Relaxed structures: monolayer MoSSe (S side down) on ZrC(100)

The learned potential PET-MAD placed the sheet on the contact. DFT then relaxed the sheet and the contact's outer planes.

The sheet on a slab of the contact (C20Mo6S6Se6Zr20), relaxed in r2SCAN+rVV10:
58
Lattice="3.2367 0 0 0 16.8182 0 0 0 27.5018" pbc="T T F"
C 0 0 7.059
Zr 1.618 1.682 7.114
C 0 3.364 7.059
Zr 1.618 5.045 7.114
C 0 6.727 7.059
Zr 1.618 8.409 7.114
C 0 10.091 7.059
Zr 1.618 11.773 7.114
C 0 13.454 7.059
Zr 1.618 15.136 7.114
Zr 0 0 9.411
C 1.618 1.682 9.375
Zr 0 3.364 9.411
C 1.618 5.045 9.375
Zr 0 6.727 9.411
C 1.618 8.409 9.375
Zr 0 10.091 9.411
C 1.618 11.773 9.375
Zr 0 13.454 9.411
C 1.618 15.136 9.375
Zr 1.618 1.682 11.743
Zr 1.618 5.045 11.743
Zr 1.618 8.409 11.743
Zr 1.618 11.773 11.743
Zr 1.618 15.136 11.743
C 0 0 11.761
C 0 3.364 11.761
C 0 6.727 11.761
C 0 10.091 11.761
C 0 13.454 11.761
C 1.622 5.053 14.046
C 1.62 8.408 14.046
Zr 3.226 0.005 14.056
C 1.605 1.693 14.055
Zr 0.021 3.371 14.063
Zr 3.211 6.725 14.06
Zr 0.023 10.08 14.066
C 1.608 11.766 14.057
Zr 3.222 13.448 14.056
C 1.627 15.137 14.062
S 0.701 3.817 16.927
S 2.39 6.727 16.861
S 0.702 9.65 16.94
S 2.385 1.011 17.11
S 2.382 12.47 17.131
S 0.722 15.16 17.226
Mo 2.336 4.845 18.402
Mo 0.755 7.697 18.378
Mo 2.336 10.517 18.519
Mo 0.75 2.029 18.574
Mo 0.752 13.297 18.714
Mo 2.35 16.066 18.748
Se 0.721 3.993 20.133
Se 2.369 6.746 20.054
Se 0.721 9.493 20.15
Se 2.368 1.197 20.327
Se 2.367 12.273 20.348
Se 0.732 15.136 20.448

The sheet on a slab of the contact (C25Mo6S6Se6Zr25), relaxed in r2SCAN+rVV10:
68
Lattice="3.2367 0 0 0 16.8182 0 0 0 29.8725" pbc="T T F"
Zr 0 0 7.116
C 1.618 1.682 7.055
Zr 0 3.364 7.116
C 1.618 5.045 7.055
Zr 0 6.727 7.116
C 1.618 8.409 7.055
Zr 0 10.091 7.116
C 1.618 11.773 7.055
Zr 0 13.454 7.116
C 1.618 15.136 7.055
C 0 0 9.375
Zr 1.618 1.682 9.411
C 0 3.364 9.375
Zr 1.618 5.045 9.411
C 0 6.727 9.375
Zr 1.618 8.409 9.411
C 0 10.091 9.375
Zr 1.618 11.773 9.411
C 0 13.454 9.375
Zr 1.618 15.136 9.411
C 1.618 1.682 11.75
C 1.618 5.045 11.75
C 1.618 8.409 11.75
C 1.618 11.773 11.75
C 1.618 15.136 11.75
Zr 0 0 11.757
Zr 0 3.364 11.757
Zr 0 6.727 11.757
Zr 0 10.091 11.757
Zr 0 13.454 11.757
C 0 0 14.132
Zr 1.618 1.682 14.104
C 0 3.364 14.132
Zr 1.618 5.045 14.104
C 0 6.727 14.132
Zr 1.618 8.409 14.104
C 0 10.091 14.132
Zr 1.618 11.773 14.104
C 0 13.454 14.132
Zr 1.618 15.136 14.104
Zr 3.226 0.006 16.415
C 1.606 1.692 16.427
Zr 0.021 3.371 16.422
C 1.622 5.052 16.417
Zr 3.212 6.725 16.419
C 1.62 8.406 16.417
Zr 0.022 10.081 16.425
C 1.609 11.764 16.428
Zr 3.223 13.449 16.415
C 1.627 15.136 16.434
S 2.399 6.719 19.226
S 0.712 3.811 19.288
S 0.714 9.634 19.308
S 2.396 0.999 19.465
S 2.392 12.45 19.496
S 0.734 15.14 19.584
Mo 0.765 7.681 20.75
Mo 2.347 4.837 20.768
Mo 0.762 2.017 20.932
Mo 2.348 10.5 20.89
Mo 0.763 13.281 21.079
Mo 2.361 16.052 21.105
Se 2.379 6.731 22.426
Se 0.732 3.978 22.497
Se 0.732 9.478 22.522
Se 2.38 1.183 22.684
Se 2.378 12.26 22.715
Se 0.744 15.125 22.807
